Relaxed structures from a DFT study of dichloro(tetramethylethylenediamine)cobalt adsorbed on hydroxylated α-Al2O3(0001), with 15.3 bridging OH per nm²

They can include metastable forms and reference structures, such as a clean host or a free molecule. Learned potentials proposed many of the starting structures, and made any amorphous part.

A slab (Al49C6Cl2CoH37N2O84, net moment 3 μB), relaxed in r2SCAN+rVV10 with the first 35 atoms held:
181
Lattice="12.5758 0 0 -6.2879 10.891 0 0 0 28" pbc="T T F"
Al 0.001 0 5
Al 8.085 1.556 5
Al 3.594 3.112 5
Al -0.897 4.668 5
Al 7.187 6.224 5
Al 2.696 7.78 5
Al -1.796 9.335 5
O 11.002 0.59 5.137
O 1.299 1.069 5.137
O 3.871 1.453 5.137
O 6.511 2.146 5.137
O 9.383 2.625 5.137
O -0.621 3.009 5.137
O 2.019 3.702 5.137
O 4.892 4.181 5.137
O 7.464 4.565 5.137
O -2.472 5.258 5.137
O 0.401 5.737 5.137
O 2.972 6.121 5.137
O 5.612 6.814 5.137
O -4.091 7.293 5.137
O -1.519 7.677 5.137
O 1.121 8.369 5.137
O 3.994 8.848 5.137
O 6.565 9.233 5.137
O -3.37 9.925 5.137
O -0.498 10.404 5.137
O 2.074 10.789 5.137
Al 5.391 1.038 6.002
Al 0.899 2.594 6.002
Al 8.984 4.149 6.002
Al 4.492 5.705 6.002
Al 0.001 7.261 6.002
Al -4.49 8.817 6.002
Al 3.594 10.373 6.002
Al 2.695 0.519 6.281
Al 10.78 2.075 6.281
Al 6.289 3.632 6.282
Al 1.797 5.188 6.281
Al -2.694 6.742 6.28
Al 5.391 8.298 6.281
Al 0.899 9.854 6.281
O 4.273 0.067 7.283
O 6.786 0.56 7.281
O 9.594 0.931 7.279
O -0.216 1.619 7.277
O 2.299 2.114 7.282
O 5.102 2.487 7.283
O 7.868 3.177 7.279
O 10.386 3.669 7.277
O 0.617 4.043 7.279
O 3.376 4.736 7.28
O 5.892 5.227 7.277
O 8.704 5.599 7.277
O -1.112 6.29 7.28
O 1.4 6.786 7.278
O 4.21 7.159 7.278
O 6.973 7.842 7.28
O -3.091 8.338 7.277
O -0.285 8.715 7.28
O 2.477 9.402 7.283
O 4.99 9.893 7.276
O -4.776 10.267 7.278
Al 8.083 1.558 8.149
Al -1.798 9.335 8.148
Al 6.286 10.889 8.145
Al 3.591 3.118 8.156
Al -0.893 4.666 8.154
Al 7.193 6.218 8.153
Al 2.699 7.779 8.154
Al 5.383 1.045 8.612
Al 0.902 2.591 8.609
Al 8.991 4.148 8.611
Al 4.495 5.71 8.61
Al 0 7.261 8.611
Al -4.497 8.808 8.61
Al 3.584 10.375 8.613
O 8.347 0.126 9.473
O 11.181 0.471 9.463
O 1.105 0.958 9.465
O 3.863 1.667 9.485
O 6.689 2.041 9.475
O 9.205 2.513 9.455
O -0.611 3.215 9.47
O 2.209 3.588 9.473
O 4.711 4.074 9.456
O 7.473 4.794 9.455
O -2.27 5.134 9.463
O 0.223 5.631 9.461
O 2.978 6.359 9.456
O 5.803 6.701 9.465
O 8.31 7.183 9.468
O -1.52 7.897 9.464
O 1.299 8.266 9.47
O 3.802 8.749 9.47
O 6.557 9.444 9.458
O -3.196 9.807 9.466
O -0.698 10.306 9.474
Al 2.676 0.511 10.388
Al 10.787 2.062 10.401
Al 6.3 3.661 10.393
Al 1.82 5.213 10.377
Al -2.676 6.714 10.387
Al 5.387 8.279 10.391
Al 0.883 9.861 10.378
Al 8.082 1.598 10.714
Al 3.62 3.124 10.73
Al -0.877 4.654 10.729
Al 7.185 6.25 10.731
Al 2.669 7.826 10.733
Al -1.846 9.33 10.716
Al 6.25 10.866 10.709
O 6.882 0.513 11.624
O 9.596 1.098 11.575
O -0.452 1.467 11.648
O 2.398 2.055 11.607
O 5.141 2.78 11.64
O 7.682 3.117 11.604
O -2.022 3.543 11.586
H 8.431 3.736 11.638
O 0.676 4.297 11.622
O 3.203 4.668 11.593
O 6.033 5.143 11.579
H 3.97 5.265 11.628
O 8.725 5.75 11.562
O -1.291 6.189 11.621
O 1.539 6.693 11.594
H -0.53 6.795 11.631
O 4.203 7.326 11.572
O 6.769 7.766 11.63
O -2.945 8.192 11.609
O -0.29 8.909 11.567
O 2.245 9.358 11.628
O 5.124 9.752 11.601
O -4.777 10.446 11.565
O -2.264 10.848 11.638
H 4.848 0.453 11.656
H 0.383 1.936 11.736
H 1.091 3.428 11.692
H 7.51 8.395 11.656
H 2.993 9.982 11.653
H 5.582 1.965 11.897
H 6.278 4.77 12.428
H 1.874 6.327 12.415
H -2.558 7.925 12.445
H 7.277 0.231 12.455
H 9.787 1.341 12.486
H 2.652 1.784 12.498
H -1.821 3.297 12.495
H 8.885 5.984 12.476
H 4.387 7.587 12.474
H -0.107 9.123 12.48
H 5.503 9.516 12.451
H -4.65 10.694 12.486
H -0.04 5.102 13.517
H 2.118 4.197 13.661
Cl 1.644 0.939 14.599
C -0.085 5.294 14.587
Cl 10.487 2.294 14.675
C 2.142 4.394 14.732
H 0.267 6.316 14.784
H -1.114 5.186 14.929
H 2.551 5.4 14.895
Co 0.051 2.357 15.183
H 2.79 3.658 15.207
N 0.774 4.317 15.29
C 0.788 4.611 16.742
H -0.201 4.98 17.016
H 1.505 5.414 16.958
N 0.16 2.29 17.298
H 2.115 3 17.269
H 1.624 0.788 17.358
H -1.582 3.479 17.492
H -0.033 0.224 17.584
C 1.13 3.376 17.555
H 10.751 1.757 17.69
C 0.671 1.019 17.828
C -1.145 2.577 17.914
H 1.162 3.623 18.625
H 0.79 1.074 18.918
H -1.04 2.687 19.001

A slab (Al49C6Cl2CoH37N2O84, net moment 3 μB), relaxed in r2SCAN+rVV10 with the first 35 atoms held:
181
Lattice="12.5758 0 0 -6.2879 10.891 0 0 0 28" pbc="T T F"
Al 0.001 0 5
Al 8.085 1.556 5
Al 3.594 3.112 5
Al -0.897 4.668 5
Al 7.187 6.224 5
Al 2.696 7.78 5
Al -1.796 9.335 5
O 11.002 0.59 5.137
O 1.299 1.069 5.137
O 3.871 1.453 5.137
O 6.511 2.146 5.137
O 9.383 2.625 5.137
O -0.621 3.009 5.137
O 2.019 3.702 5.137
O 4.892 4.181 5.137
O 7.464 4.565 5.137
O -2.472 5.258 5.137
O 0.401 5.737 5.137
O 2.972 6.121 5.137
O 5.612 6.814 5.137
O -4.091 7.293 5.137
O -1.519 7.677 5.137
O 1.121 8.369 5.137
O 3.994 8.848 5.137
O 6.565 9.233 5.137
O -3.37 9.925 5.137
O -0.498 10.404 5.137
O 2.074 10.789 5.137
Al 5.391 1.038 6.002
Al 0.899 2.594 6.002
Al 8.984 4.149 6.002
Al 4.492 5.705 6.002
Al 0.001 7.261 6.002
Al -4.49 8.817 6.002
Al 3.594 10.373 6.002
Al 2.696 0.518 6.281
Al 10.78 2.075 6.28
Al 6.289 3.631 6.281
Al 1.798 5.187 6.28
Al -2.695 6.743 6.282
Al 5.391 8.298 6.281
Al 0.898 9.854 6.281
O 4.277 0.067 7.279
O 6.79 0.56 7.279
O 9.598 0.933 7.279
O -0.216 1.621 7.281
O 2.298 2.115 7.279
O 5.108 2.489 7.28
O 7.869 3.177 7.281
O 10.382 3.671 7.279
O 0.616 4.045 7.278
O 3.377 4.732 7.281
O 5.891 5.226 7.277
O 8.7 5.598 7.279
O -1.116 6.289 7.282
O 1.398 6.783 7.279
O 4.207 7.156 7.278
O 6.97 7.845 7.278
O -3.091 8.338 7.277
O -0.284 8.712 7.282
O 2.477 9.4 7.282
O 4.991 9.894 7.278
O -4.775 10.269 7.277
Al -0.897 4.667 8.148
Al 8.086 1.555 8.151
Al 3.597 3.11 8.152
Al 7.188 6.224 8.151
Al 2.696 7.777 8.151
Al -1.798 9.336 8.153
Al -6.285 10.887 8.151
Al 5.388 1.038 8.612
Al 0.899 2.591 8.609
Al 8.979 4.153 8.613
Al 4.491 5.704 8.61
Al -0.007 7.265 8.613
Al -4.491 8.815 8.613
Al 3.591 10.373 8.61
O 8.361 0.122 9.464
O 11.186 0.477 9.467
O 1.111 0.965 9.468
O 3.87 1.676 9.465
O 6.695 2.034 9.472
O 9.197 2.521 9.465
O -0.619 3.233 9.459
O 2.205 3.588 9.466
O 4.705 4.075 9.468
O 7.462 4.785 9.469
O -2.292 5.144 9.48
O 0.215 5.633 9.465
O 2.971 6.344 9.462
O 5.795 6.699 9.46
O 8.297 7.182 9.458
O -1.523 7.898 9.473
O 1.303 8.255 9.474
O 3.805 8.743 9.466
O 6.562 9.457 9.459
O -3.183 9.82 9.456
O -0.682 10.301 9.467
Al 2.696 0.514 10.386
Al 10.782 2.073 10.372
Al 6.288 3.63 10.393
Al 1.802 5.185 10.375
Al -2.704 6.741 10.415
Al 5.392 8.295 10.381
Al 0.9 9.855 10.386
Al 12.553 0.016 10.725
Al 8.065 1.579 10.723
Al 3.572 3.128 10.723
Al -0.915 4.687 10.713
Al 7.164 6.242 10.719
Al 2.674 7.801 10.725
Al -1.818 9.351 10.724
O 6.946 0.445 11.619
O 9.61 1.101 11.562
O -0.42 1.544 11.63
O 2.446 1.998 11.611
H 0.346 2.144 11.64
O 5.113 2.653 11.572
O 7.665 3.099 11.634
O -2.027 3.549 11.613
H 8.407 3.727 11.648
O 0.629 4.206 11.561
O 3.173 4.652 11.63
O 6.033 5.113 11.607
H 3.933 5.26 11.644
O 8.693 5.789 11.605
O -1.307 6.204 11.63
O 1.559 6.659 11.622
H -0.569 6.838 11.616
O 4.215 7.32 11.565
O 6.755 7.768 11.609
O -2.964 8.236 11.568
H 7.509 8.38 11.635
O -0.273 8.885 11.572
O 2.275 9.322 11.632
O 5.141 9.777 11.612
H 3.035 9.929 11.65
O -4.767 10.434 11.561
O -2.219 10.874 11.63
H 4.819 0.602 11.653
H 7.365 0.151 12.432
H 2.836 1.7 12.436
H -1.577 3.2 12.386
H 2.01 6.349 12.411
H 5.541 9.482 12.434
H 9.784 1.356 12.467
H 5.28 2.919 12.476
H 0.829 4.472 12.457
H 6.418 4.867 12.451
H 8.765 6.167 12.492
H 4.409 7.563 12.469
H -2.862 8.061 12.509
H -0.14 9.206 12.463
H -4.583 10.624 12.48
H 9.221 4.387 13.747
H -0.855 7.159 13.681
H -1.21 5.015 13.755
H 0.661 7.83 14.329
H 9.588 2.766 14.378
H -0.476 3.569 14.486
C -0.397 7.632 14.548
Cl -3.834 7.303 14.561
C 9.34 3.801 14.655
C -0.932 4.547 14.705
H -0.917 8.57 14.745
H 0.983 5.534 14.852
H 8.405 3.799 15.214
C 0.063 5.427 15.444
N -2.174 4.378 15.494
N -0.525 6.758 15.729
Co -2.551 6.34 16.087
H 10.959 2.52 16.352
H 0.346 4.975 16.395
C -1.963 3.513 16.668
H 1.212 7.513 16.691
C 0.14 7.383 16.884
H -0.313 8.356 17.068
H 9.673 3.421 17.208
H -1.24 3.954 17.35
H -0.009 6.768 17.769
Cl -2.995 6.457 18.212

A slab (Al49C6Cl2CoH37N2O84, net moment 3 μB), relaxed in r2SCAN+rVV10 with the first 35 atoms held:
181
Lattice="12.5758 0 0 -6.2879 10.891 0 0 0 28" pbc="T T F"
Al 0.001 0 5
Al 8.085 1.556 5
Al 3.594 3.112 5
Al -0.897 4.668 5
Al 7.187 6.224 5
Al 2.696 7.78 5
Al -1.796 9.335 5
O 11.002 0.59 5.137
O 1.299 1.069 5.137
O 3.871 1.453 5.137
O 6.511 2.146 5.137
O 9.383 2.625 5.137
O -0.621 3.009 5.137
O 2.019 3.702 5.137
O 4.892 4.181 5.137
O 7.464 4.565 5.137
O -2.472 5.258 5.137
O 0.401 5.737 5.137
O 2.972 6.121 5.137
O 5.612 6.814 5.137
O -4.091 7.293 5.137
O -1.519 7.677 5.137
O 1.121 8.369 5.137
O 3.994 8.848 5.137
O 6.565 9.233 5.137
O -3.37 9.925 5.137
O -0.498 10.404 5.137
O 2.074 10.789 5.137
Al 5.391 1.038 6.002
Al 0.899 2.594 6.002
Al 8.984 4.149 6.002
Al 4.492 5.705 6.002
Al 0.001 7.261 6.002
Al -4.49 8.817 6.002
Al 3.594 10.373 6.002
Al 2.695 0.518 6.281
Al 10.78 2.075 6.281
Al 6.29 3.631 6.28
Al 1.796 5.188 6.281
Al -2.693 6.743 6.281
Al 5.391 8.298 6.281
Al 0.899 9.854 6.281
O 4.273 0.069 7.283
O 6.787 0.559 7.277
O 9.598 0.932 7.279
O -0.216 1.62 7.278
O 2.296 2.116 7.28
O 5.104 2.489 7.282
O 7.87 3.176 7.281
O 10.385 3.67 7.28
O 0.615 4.044 7.279
O 3.377 4.735 7.279
O 5.893 5.226 7.277
O 8.703 5.599 7.278
O -1.115 6.291 7.279
O 1.4 6.785 7.277
O 4.21 7.156 7.28
O 6.972 7.842 7.281
O -3.092 8.339 7.278
O -0.284 8.715 7.279
O 2.479 9.401 7.281
O 4.992 9.892 7.277
O -4.776 10.268 7.279
Al 3.591 3.115 8.148
Al 7.193 6.219 8.15
Al 6.288 10.889 8.148
Al 8.086 1.552 8.151
Al -0.895 4.67 8.156
Al 2.696 7.779 8.154
Al -1.797 9.335 8.153
Al 5.381 1.041 8.613
Al 0.896 2.594 8.61
Al 8.992 4.146 8.612
Al 4.492 5.709 8.607
Al -0.004 7.267 8.612
Al -4.492 8.813 8.613
Al 3.589 10.37 8.612
O 8.358 0.12 9.464
O 11.184 0.469 9.466
O 1.101 0.961 9.467
O 3.855 1.684 9.473
O 6.697 2.032 9.465
O 9.2 2.518 9.472
O -0.616 3.219 9.47
O 2.202 3.602 9.47
O 4.711 4.078 9.457
O 7.471 4.784 9.461
O -2.279 5.136 9.471
O 0.213 5.636 9.456
O 2.976 6.351 9.46
O 5.801 6.692 9.47
O 8.306 7.182 9.466
O -1.521 7.907 9.463
O 1.305 8.263 9.467
O 3.809 8.741 9.47
O 6.56 9.443 9.462
O -3.192 9.817 9.466
O -0.689 10.307 9.468
Al 2.676 0.52 10.391
Al 10.787 2.066 10.39
Al 6.297 3.63 10.368
Al 1.797 5.218 10.384
Al -2.677 6.735 10.39
Al 5.393 8.277 10.391
Al 0.894 9.854 10.387
Al 8.067 1.574 10.723
Al 3.586 3.144 10.712
Al -0.891 4.672 10.734
Al 7.179 6.239 10.721
Al 2.678 7.809 10.731
Al -1.83 9.368 10.725
Al 6.252 10.867 10.717
O 5.121 2.646 11.54
O 4.049 0.015 11.614
O 6.943 0.448 11.623
H 4.8 0.631 11.623
O 9.604 1.093 11.566
O 2.372 2.073 11.598
O 7.663 3.095 11.633
O -2.014 3.539 11.618
O 0.657 4.314 11.617
O 3.199 4.667 11.62
O 6.054 5.102 11.611
H 3.944 5.293 11.633
O 8.717 5.758 11.57
O -1.31 6.203 11.617
O 1.531 6.692 11.58
O 4.214 7.305 11.572
O 6.77 7.753 11.629
O -2.946 8.224 11.606
O -0.288 8.899 11.572
O 2.273 9.33 11.632
O 5.131 9.743 11.608
H 3.025 9.946 11.645
O -4.773 10.456 11.569
O -0.462 1.469 11.656
H 1.059 3.442 11.708
H 8.418 3.71 11.654
H -0.551 6.809 11.652
H 7.52 8.37 11.658
H 0.379 1.924 11.768
H 7.372 0.134 12.423
H 5.349 2.868 12.44
H 6.485 4.796 12.413
H 1.791 6.329 12.428
H -2.57 7.963 12.45
H 9.798 1.329 12.472
H 2.561 1.783 12.502
H -1.62 3.275 12.454
H 8.89 6.026 12.473
H 4.383 7.589 12.47
H -0.127 9.158 12.478
H 5.521 9.501 12.452
H -4.608 10.661 12.494
H 1.979 4.105 13.709
H 4.592 1.421 13.862
H 4.075 3.729 13.853
H 6.247 1.981 14.263
H 1.131 5.455 14.485
Cl 1.803 0.962 14.59
C 1.434 4.405 14.6
C 5.282 1.65 14.673
H 0.545 3.784 14.689
H 5.486 4.442 14.652
C 4.518 3.951 14.829
H 3.479 5.826 15.033
H 5.436 0.738 15.249
N 4.706 2.676 15.559
C 3.593 4.886 15.59
N 2.272 4.248 15.805
Co 2.749 2.235 16.138
H 6.582 3.186 16.404
H 4.011 5.132 16.567
C 5.587 2.856 16.726
H 1.437 5.919 16.813
C 1.588 4.843 16.964
H 0.619 4.36 17.087
H 5.665 1.91 17.258
H 5.166 3.582 17.417
H 2.172 4.668 17.866
Cl 2.67 1.743 18.254

A slab (Al49C6Cl2CoH37N2O84, net moment 3 μB), relaxed in r2SCAN+rVV10 with the first 35 atoms held:
181
Lattice="12.5758 0 0 -6.2879 10.891 0 0 0 28" pbc="T T F"
Al 0.001 0 5
Al 8.085 1.556 5
Al 3.594 3.112 5
Al -0.897 4.668 5
Al 7.187 6.224 5
Al 2.696 7.78 5
Al -1.796 9.335 5
O 11.002 0.59 5.137
O 1.299 1.069 5.137
O 3.871 1.453 5.137
O 6.511 2.146 5.137
O 9.383 2.625 5.137
O -0.621 3.009 5.137
O 2.019 3.702 5.137
O 4.892 4.181 5.137
O 7.464 4.565 5.137
O -2.472 5.258 5.137
O 0.401 5.737 5.137
O 2.972 6.121 5.137
O 5.612 6.814 5.137
O -4.091 7.293 5.137
O -1.519 7.677 5.137
O 1.121 8.369 5.137
O 3.994 8.848 5.137
O 6.565 9.233 5.137
O -3.37 9.925 5.137
O -0.498 10.404 5.137
O 2.074 10.789 5.137
Al 5.391 1.038 6.002
Al 0.899 2.594 6.002
Al 8.984 4.149 6.002
Al 4.492 5.705 6.002
Al 0.001 7.261 6.002
Al -4.49 8.817 6.002
Al 3.594 10.373 6.002
Al 2.696 0.521 6.28
Al 10.779 2.075 6.28
Al 6.29 3.631 6.281
Al 1.798 5.188 6.281
Al -2.695 6.741 6.282
Al 5.39 8.298 6.282
Al 0.901 9.854 6.281
O 4.277 0.064 7.28
O 6.789 0.553 7.277
O 9.601 0.93 7.278
O -0.219 1.624 7.277
O 2.297 2.117 7.277
O 5.106 2.487 7.276
O 7.873 3.176 7.276
O 10.384 3.673 7.276
O 0.613 4.048 7.279
O 3.376 4.733 7.279
O 5.89 5.225 7.277
O 8.699 5.602 7.278
O -1.116 6.294 7.282
O 1.398 6.783 7.279
O 4.208 7.155 7.279
O 6.971 7.845 7.28
O -3.094 8.344 7.286
O -0.283 8.714 7.284
O 2.481 9.398 7.28
O 4.995 9.892 7.279
O -4.773 10.268 7.284
Al 8.09 1.551 8.149
Al -1.791 9.338 8.149
Al 12.572 0.003 8.15
Al 3.595 3.111 8.151
Al -0.901 4.671 8.153
Al 7.187 6.221 8.151
Al 2.696 7.777 8.154
Al 5.399 1.039 8.608
Al 0.89 2.61 8.605
Al 8.982 4.142 8.611
Al 4.487 5.701 8.612
Al -0.002 7.265 8.617
Al -4.491 8.816 8.608
Al 3.593 10.368 8.618
O 1.1 0.973 9.445
O 6.711 2.035 9.439
O 8.363 0.112 9.464
O 11.195 0.465 9.473
O 3.872 1.664 9.455
O 9.211 2.512 9.461
O -0.622 3.238 9.467
O 2.204 3.59 9.47
O 4.704 4.066 9.459
O 7.46 4.779 9.46
O -2.294 5.147 9.463
O 0.21 5.636 9.468
O 2.97 6.342 9.465
O 5.794 6.692 9.469
O 8.287 7.186 9.468
O -1.536 7.907 9.465
O 1.306 8.259 9.471
O 3.816 8.74 9.47
O 6.575 9.443 9.472
O -3.179 9.844 9.484
O -0.694 10.303 9.488
Al 2.668 0.565 10.334
Al 10.793 2.065 10.393
Al 6.293 3.603 10.388
Al 1.795 5.187 10.394
Al -2.712 6.741 10.387
Al 5.399 8.286 10.394
Al 0.912 9.847 10.421
Al 0.008 0.002 10.728
Al 8.081 1.566 10.714
Al 3.591 3.148 10.73
Al -0.93 4.7 10.724
Al 7.145 6.191 10.723
Al 2.68 7.799 10.725
Al -1.801 9.349 10.715
O 6.921 0.452 11.548
O 5.123 2.642 11.522
H 4.914 0.597 11.625
O 9.618 1.087 11.564
O -0.398 1.534 11.618
O 2.443 2.01 11.559
H 0.342 2.166 11.632
O 7.671 3.081 11.612
O -2.045 3.552 11.606
O 0.607 4.227 11.585
O 3.165 4.656 11.633
O 6.018 5.074 11.594
O 8.702 5.778 11.566
O -1.353 6.229 11.613
O 1.549 6.671 11.61
O 4.219 7.322 11.572
O -3.032 8.291 11.567
O -0.284 8.865 11.567
O 2.274 9.309 11.634
O 5.194 9.762 11.63
O -4.7 10.537 11.591
H 8.422 3.696 11.65
H 3.923 5.265 11.667
H -0.614 6.856 11.665
O 6.744 7.695 11.662
H 7.598 8.138 11.717
H -4.313 9.655 11.667
H 2.998 9.954 11.683
O -2.139 10.886 11.769
H 2.737 1.65 12.396
H -1.671 3.284 12.449
H 6.331 4.774 12.45
H 1.937 6.402 12.446
H 7.022 0.359 12.5
H 9.749 1.33 12.48
H 5.367 2.589 12.453
H 0.745 4.547 12.477
H 8.901 5.976 12.481
H 4.377 7.585 12.478
H -2.759 8.123 12.489
H -0.123 8.976 12.505
H 5.594 9.48 12.455
H 1.019 0.72 13.556
Co -2.219 10.862 13.877
H 2.301 2.65 13.986
Cl 5.768 1.378 14.294
Cl -2.283 8.695 14.44
H -5.079 10.157 14.545
C 1.207 0.356 14.562
N 2.522 0.831 15.048
C 2.529 2.31 14.996
H 0.413 0.709 15.234
H 3.508 2.692 15.271
H 1.765 2.709 15.675
C 2.617 0.386 16.473
H -3.846 10.201 16.47
H 6.465 1.169 16.915
H 4.287 1.679 16.91
H 1.776 0.856 17.001
N -1.332 10.618 17.006
C 3.904 0.704 17.216
H 0.731 10.412 17.228
H -2.54 8.924 17.321
C 6.237 0.248 17.449
H -0.815 8.65 17.444
C -1.609 9.361 17.675
H 3.651 0.79 18.292
H 6.25 0.448 18.537
H -1.665 9.484 18.773

A slab (Al49H21O84), relaxed in r2SCAN+rVV10 with the first 35 atoms held:
154
Lattice="12.5758 0 0 -6.2879 10.891 0 0 0 24" pbc="T T F"
Al 0.001 0 5
Al 8.085 1.556 5
Al 3.594 3.112 5
Al -0.897 4.668 5
Al 7.187 6.224 5
Al 2.696 7.78 5
Al -1.796 9.335 5
O 11.002 0.59 5.137
O 1.299 1.069 5.137
O 3.871 1.453 5.137
O 6.511 2.146 5.137
O 9.383 2.625 5.137
O -0.621 3.009 5.137
O 2.019 3.702 5.137
O 4.892 4.181 5.137
O 7.464 4.565 5.137
O -2.472 5.258 5.137
O 0.401 5.737 5.137
O 2.972 6.121 5.137
O 5.612 6.814 5.137
O -4.091 7.293 5.137
O -1.519 7.677 5.137
O 1.121 8.369 5.137
O 3.994 8.848 5.137
O 6.565 9.233 5.137
O -3.37 9.925 5.137
O -0.498 10.404 5.137
O 2.074 10.789 5.137
Al 5.391 1.038 6.002
Al 0.899 2.594 6.002
Al 8.984 4.149 6.002
Al 4.492 5.705 6.002
Al 0.001 7.261 6.002
Al -4.49 8.817 6.002
Al 3.594 10.373 6.002
Al 2.696 0.519 6.28
Al 10.781 2.076 6.28
Al 6.288 3.633 6.281
Al 1.797 5.188 6.282
Al -2.693 6.742 6.281
Al 5.39 8.297 6.281
Al 0.899 9.853 6.28
O 4.273 0.067 7.282
O 6.787 0.56 7.281
O 9.595 0.932 7.28
O -0.215 1.619 7.28
O 2.299 2.114 7.282
O 5.103 2.487 7.281
O 7.869 3.177 7.279
O 10.386 3.669 7.277
O 0.616 4.042 7.28
O 3.376 4.736 7.279
O 5.892 5.228 7.275
O 8.703 5.6 7.277
O -1.113 6.289 7.28
O 1.399 6.785 7.277
O 4.209 7.16 7.277
O 6.973 7.844 7.281
O -3.092 8.338 7.276
O -0.285 8.715 7.279
O 2.478 9.404 7.283
O 4.991 9.894 7.277
O -4.775 10.268 7.28
Al 8.083 1.559 8.146
Al -1.797 9.334 8.147
Al 6.287 10.889 8.146
Al 3.592 3.119 8.155
Al -0.893 4.666 8.157
Al 7.19 6.218 8.153
Al 2.696 7.778 8.156
Al 5.384 1.045 8.609
Al 0.904 2.595 8.611
Al 8.989 4.151 8.61
Al 4.491 5.712 8.612
Al 0 7.259 8.613
Al -4.495 8.808 8.609
Al 3.585 10.373 8.611
O 8.35 0.129 9.472
O 11.182 0.472 9.467
O 1.107 0.963 9.474
O 3.866 1.668 9.481
O 6.69 2.043 9.472
O 9.207 2.518 9.459
O -0.612 3.214 9.47
O 2.209 3.586 9.474
O 4.711 4.075 9.451
O 7.471 4.794 9.455
O -2.274 5.128 9.467
O 0.22 5.627 9.461
O 2.973 6.36 9.455
O 5.803 6.704 9.462
O 8.309 7.184 9.468
O -1.524 7.898 9.459
O 1.302 8.269 9.463
O 3.803 8.751 9.471
O 6.559 9.449 9.46
O -3.194 9.808 9.466
O -0.699 10.306 9.474
Al 2.688 0.515 10.378
Al 10.788 2.066 10.388
Al 6.295 3.663 10.393
Al 1.815 5.212 10.393
Al -2.677 6.715 10.385
Al 5.386 8.282 10.389
Al 0.884 9.86 10.375
Al 8.077 1.6 10.706
Al 3.615 3.136 10.725
Al -0.876 4.662 10.738
Al 7.182 6.249 10.731
Al 2.669 7.823 10.737
Al -1.844 9.325 10.717
Al 6.252 10.872 10.712
O 6.878 0.517 11.617
O 9.595 1.098 11.573
O -0.436 1.485 11.648
O 2.421 2.045 11.629
O 5.138 2.779 11.634
O 7.683 3.115 11.605
O -2.008 3.535 11.617
H 8.42 3.747 11.64
O 0.664 4.329 11.631
O 3.195 4.668 11.59
O 6.03 5.144 11.573
H 3.954 5.272 11.639
O 8.722 5.747 11.559
O -1.305 6.196 11.61
O 1.529 6.705 11.583
H -0.53 6.782 11.639
O 4.208 7.332 11.564
O 6.771 7.769 11.628
O -2.947 8.194 11.614
H 7.523 8.383 11.646
O -0.286 8.916 11.556
O 2.245 9.361 11.624
O 5.13 9.76 11.606
O -4.768 10.442 11.559
O -2.26 10.848 11.642
H 4.865 0.435 11.654
H 0.388 1.984 11.656
H 2.996 9.978 11.652
H 5.577 1.961 11.882
H 1.11 3.522 11.901
H 6.247 4.784 12.435
H 1.773 6.334 12.433
H -2.549 7.906 12.438
H 5.504 9.481 12.444
H 7.253 0.22 12.451
H 9.747 1.391 12.471
H 2.809 1.782 12.469
H -1.618 3.283 12.457
H 8.894 5.968 12.473
H 4.387 7.53 12.482
H -0.073 9.037 12.479
H -4.59 10.639 12.477

The free adsorbate (C6Cl2CoH16N2, net moment 3 μB), relaxed in r2SCAN+rVV10:
27
C6Cl2CoH16N2
Co -0.534 -0.968 -1.125
Cl 0.944 -2.331 -1.976
Cl -2.656 -0.797 -1.606
C 0.276 -2.302 1.432
N -0.329 -1.042 0.973
C -1.625 -0.851 1.644
C 0.582 0.093 1.239
C 0.22 1.298 0.385
N 0.288 0.97 -1.056
C -0.495 1.941 -1.838
C 1.683 0.975 -1.531
H 1.203 -2.477 0.889
H 0.467 -2.27 2.513
H -0.406 -3.121 1.212
H -2.284 -1.674 1.379
H -2.1 0.065 1.302
H -1.489 -0.817 2.733
H 0.561 0.366 2.303
H 1.594 -0.241 1.006
H 0.883 2.14 0.624
H -0.802 1.616 0.599
H -0.438 1.672 -2.891
H -1.537 1.896 -1.531
H -0.102 2.956 -1.703
H 2.119 1.975 -1.42
H 1.701 0.678 -2.577
H 2.275 0.249 -0.98
